Relaxed point defects in LuVO4 (I41/amd)

Each is one defect in a periodic cell, named by the atoms that it adds and removes. Nearby atoms may have rearranged, and its site needn't be the most stable one. Unless it was free, the lattice is the bulk crystal's, which may come from another functional.

One O vacancy (Lu12O47V12), relaxed in r2SCAN:
71
Lattice="7.0155 -7.0155 0 3.5078 -3.5078 9.3224 -3.5078 -10.5233 3.1075" pbc="T T T"
V 3.514 -5.267 0.778
Lu 0.001 -1.775 0.809
O 0.004 -3.942 1.233
O 3.519 -10.941 1.875
O 3.48 -6.579 1.873
O 3.517 -3.946 1.868
Lu 3.503 -8.762 2.336
V 0.008 -5.267 2.327
O -1.325 -8.798 2.775
O 1.31 -8.756 2.777
O 5.707 -8.743 2.782
O 1.315 -1.741 2.781
O -1.318 -12.266 3.433
O 1.32 -12.285 3.419
O 5.704 -12.286 3.411
O 1.316 -5.27 3.434
Lu 3.511 -12.324 3.872
V -0.008 -8.77 3.871
V 7.017 -8.755 3.889
Lu 3.512 -5.267 3.904
O 3.5 -14.554 4.223
O 3.515 -10.104 4.346
O 3.5 -7.46 4.349
O 0.029 -10.088 4.957
O 7.013 -10.086 4.965
O -0.007 -7.453 4.973
O 7.014 -7.47 5.017
Lu 0.008 -12.277 5.423
Lu 7.02 -12.278 5.437
V 3.51 -8.783 5.436
V 3.493 -15.726 5.487
O 2.199 -12.309 5.885
O 4.827 -12.311 5.88
O 2.196 -5.21 5.94
O 4.819 -5.208 5.96
O 4.845 -15.889 6.529
O 2.195 -8.776 6.53
O 4.824 -8.771 6.538
O 2.156 -15.873 6.561
V 3.515 -12.3 6.983
Lu -0.008 -8.761 6.975
Lu 7.013 -8.775 6.994
V 3.504 -5.199 7.05
O -0.006 -13.589 7.433
O 7.025 -13.586 7.448
O 0.012 -10.955 7.426
O 7.002 -10.962 7.443
O 3.514 -13.602 8.094
O 3.516 -10.97 8.065
O 3.508 -6.546 8.11
O 3.506 -3.911 8.225
Lu 3.503 -15.801 8.537
V 0.002 -12.269 8.516
V 7.022 -12.272 8.545
Lu 3.515 -8.767 8.532
O 5.697 -15.749 8.996
O 5.704 -8.758 9.002
O 8.341 -8.812 9.003
O 1.323 -8.737 8.982
O 5.703 -19.284 9.619
O 1.319 -12.275 9.613
O 5.704 -12.28 9.637
O 8.337 -12.261 9.646
V 7.021 -15.74 10.075
Lu 3.515 -12.283 10.088
O 3.508 -10.085 10.546
O 3.509 -17.104 10.565
O 3.517 -14.471 10.558
O 7.023 -17.069 11.149
Lu 7.014 -19.231 11.581
V 3.507 -15.784 11.653

One O vacancy (Lu12O47V12, charge +2), loosely relaxed in HSE06:
71
Lattice="7.0155 -7.0155 0 3.5078 -3.5078 9.3224 -3.5078 -10.5233 3.1075" pbc="T T T"
Lu -0.014 -1.971 0.74
V 3.552 -5.27 0.782
O 0.02 -4.032 1.22
O 3.539 -10.944 1.853
O 3.538 -6.55 1.901
O 3.528 -3.958 1.856
Lu 3.465 -8.75 2.323
V -0.004 -5.329 2.338
O 5.727 -8.524 2.692
O 1.26 -1.514 2.697
O -1.4 -8.822 2.84
O 1.255 -8.763 2.794
O -1.313 -12.321 3.426
O 1.315 -12.283 3.446
O 5.699 -12.312 3.401
O 1.288 -5.301 3.445
V 6.999 -8.665 3.84
Lu 3.509 -12.266 3.899
V -0.048 -8.761 3.885
Lu 3.437 -5.25 3.914
O 3.543 -10.069 4.32
O 3.496 -14.792 4.394
O 3.503 -7.446 4.371
O 7.006 -10.017 4.86
O 7.001 -7.387 4.944
O -0.028 -10.06 4.974
O -0.026 -7.456 4.981
Lu 0.008 -12.268 5.41
Lu 7.005 -12.257 5.439
V 3.529 -8.772 5.429
V 3.494 -15.953 5.567
O 2.21 -12.332 5.897
O 4.802 -12.336 5.869
O 2.203 -5.162 5.961
O 4.797 -5.163 5.955
O 4.797 -15.794 6.543
O 2.234 -8.8 6.53
O 4.842 -8.771 6.507
O 2.213 -15.772 6.575
V 3.517 -12.316 6.985
Lu 7.013 -8.783 6.985
Lu 0.083 -8.731 6.993
V 3.503 -5.181 7.049
O -0.061 -13.56 7.389
O 6.999 -10.962 7.421
O 0.004 -10.943 7.413
O 7.013 -13.567 7.452
O 3.512 -6.567 8.035
O 3.525 -13.616 8.085
O 3.529 -11.003 8.06
O 3.513 -3.949 8.288
V -0.009 -12.258 8.467
V 7.011 -12.259 8.533
Lu 3.547 -8.814 8.522
Lu 3.521 -15.754 8.684
O 5.741 -15.762 9.007
O 1.335 -8.766 9.021
O 5.763 -8.781 9.001
O 8.415 -8.839 9.063
O 5.702 -19.26 9.57
O 1.3 -12.288 9.564
O 5.712 -12.264 9.634
O 8.324 -12.275 9.609
V 7.041 -15.758 10.102
Lu 3.518 -12.309 10.084
O 3.541 -17.106 10.586
O 3.511 -14.492 10.608
O 3.501 -10.134 10.578
O 7.016 -17.047 11.241
Lu 7.016 -19.217 11.43
V 3.517 -15.808 11.687

One O vacancy (Lu12O47V12, charge +1, atomic moments summing to 0.8 μB), loosely relaxed in HSE06:
71
Lattice="7.0155 -7.0155 0 3.5078 -3.5078 9.3224 -3.5078 -10.5233 3.1075" pbc="T T T"
V 3.535 -5.272 0.781
Lu -0.007 -1.935 0.782
O 0.015 -4.02 1.224
O 3.53 -10.94 1.863
O 3.514 -6.564 1.882
O 3.526 -3.96 1.858
Lu 3.486 -8.756 2.335
V 0.007 -5.319 2.337
O 5.726 -8.676 2.746
O 1.283 -1.673 2.75
O -1.361 -8.823 2.807
O 1.278 -8.763 2.789
O -1.316 -12.292 3.427
O 1.309 -12.285 3.42
O 5.708 -12.31 3.399
O 1.301 -5.3 3.439
Lu 3.508 -12.297 3.87
V -0.029 -8.772 3.875
V 7.01 -8.732 3.873
Lu 3.48 -5.259 3.92
O 3.493 -14.596 4.241
O 3.526 -10.083 4.343
O 3.511 -7.457 4.365
O 7.009 -10.064 4.921
O 0.001 -10.077 4.955
O -0.018 -7.465 4.967
O 7.011 -7.451 4.981
Lu 0.009 -12.278 5.414
Lu 7.013 -12.276 5.444
V 3.522 -8.779 5.434
V 3.487 -15.679 5.552
O 2.209 -12.32 5.891
O 4.81 -12.322 5.877
O 2.206 -5.176 5.967
O 4.801 -5.176 5.992
O 4.837 -15.822 6.537
O 2.219 -8.786 6.522
O 4.828 -8.776 6.525
O 2.166 -15.8 6.593
V 3.515 -12.304 6.98
Lu 7.014 -8.781 6.992
Lu 0.033 -8.745 6.979
V 3.498 -5.181 7.071
O -0.029 -13.571 7.418
O 0.006 -10.953 7.418
O 6.999 -10.967 7.446
O 7.028 -13.57 7.455
O 3.517 -13.609 8.071
O 3.52 -10.994 8.062
O 3.506 -6.556 8.069
O 3.504 -3.931 8.284
V -0.003 -12.26 8.487
V 7.02 -12.267 8.544
Lu 3.531 -8.801 8.524
Lu 3.508 -15.79 8.607
O 5.72 -15.74 9.001
O 5.736 -8.772 9.013
O 8.373 -8.828 9.032
O 1.326 -8.737 8.992
O 5.709 -19.271 9.587
O 1.304 -12.277 9.582
O 5.713 -12.28 9.63
O 8.33 -12.264 9.631
V 7.032 -15.728 10.074
Lu 3.515 -12.306 10.084
O 3.518 -17.104 10.579
O 3.513 -14.492 10.58
O 3.504 -10.121 10.567
O 7.021 -17.042 11.154
Lu 7.015 -19.194 11.486
V 3.506 -15.797 11.667

One O vacancy (Lu12O47V12), loosely relaxed in HSE06:
71
Lattice="7.0155 -7.0155 0 3.5078 -3.5078 9.3224 -3.5078 -10.5233 3.1075" pbc="T T T"
V 3.514 -5.269 0.777
Lu 0.004 -1.796 0.808
O 0.007 -3.955 1.24
O 3.522 -10.946 1.867
O 3.478 -6.572 1.862
O 3.52 -3.958 1.858
Lu 3.501 -8.762 2.339
V 0.01 -5.269 2.327
O -1.32 -8.804 2.785
O 1.299 -8.754 2.785
O 5.718 -8.737 2.786
O 1.302 -1.731 2.786
O -1.31 -12.268 3.424
O 1.309 -12.286 3.407
O 5.715 -12.287 3.401
O 1.309 -5.272 3.426
Lu 3.51 -12.329 3.869
V -0.009 -8.773 3.871
V 7.017 -8.755 3.888
Lu 3.519 -5.267 3.906
O 3.499 -14.557 4.214
O 3.514 -10.094 4.354
O 3.499 -7.469 4.36
O 0.031 -10.083 4.945
O 7.012 -10.079 4.951
O -0.008 -7.465 4.963
O 7.015 -7.482 5.008
Lu 0.008 -12.28 5.423
Lu 7.02 -12.283 5.438
V 3.509 -8.785 5.437
V 3.492 -15.696 5.505
O 2.206 -12.308 5.892
O 4.819 -12.308 5.886
O 2.207 -5.206 5.956
O 4.808 -5.203 5.981
O 4.845 -15.892 6.533
O 2.204 -8.779 6.521
O 4.815 -8.772 6.529
O 2.157 -15.878 6.572
V 3.514 -12.3 6.978
Lu -0.014 -8.763 6.974
Lu 7.013 -8.774 6.996
V 3.502 -5.197 7.057
O -0.009 -13.581 7.441
O 0.013 -10.965 7.435
O 7.028 -13.576 7.458
O 7.002 -10.971 7.453
O 3.516 -13.589 8.086
O 3.518 -10.982 8.056
O 3.507 -6.539 8.096
O 3.504 -3.921 8.229
Lu 3.505 -15.798 8.53
V 0.002 -12.27 8.515
V 7.025 -12.272 8.546
Lu 3.513 -8.773 8.53
O 5.706 -15.743 9.008
O 5.713 -8.758 9.012
O 8.333 -8.815 9.011
O 1.314 -8.732 8.988
O 5.71 -19.286 9.607
O 1.31 -12.276 9.602
O 5.715 -12.282 9.628
O 8.333 -12.259 9.638
V 7.023 -15.734 10.074
Lu 3.513 -12.284 10.088
O 3.506 -17.096 10.571
O 3.515 -14.478 10.569
O 3.507 -10.077 10.554
O 7.024 -17.058 11.132
Lu 7.013 -19.216 11.573
V 3.505 -15.785 11.65
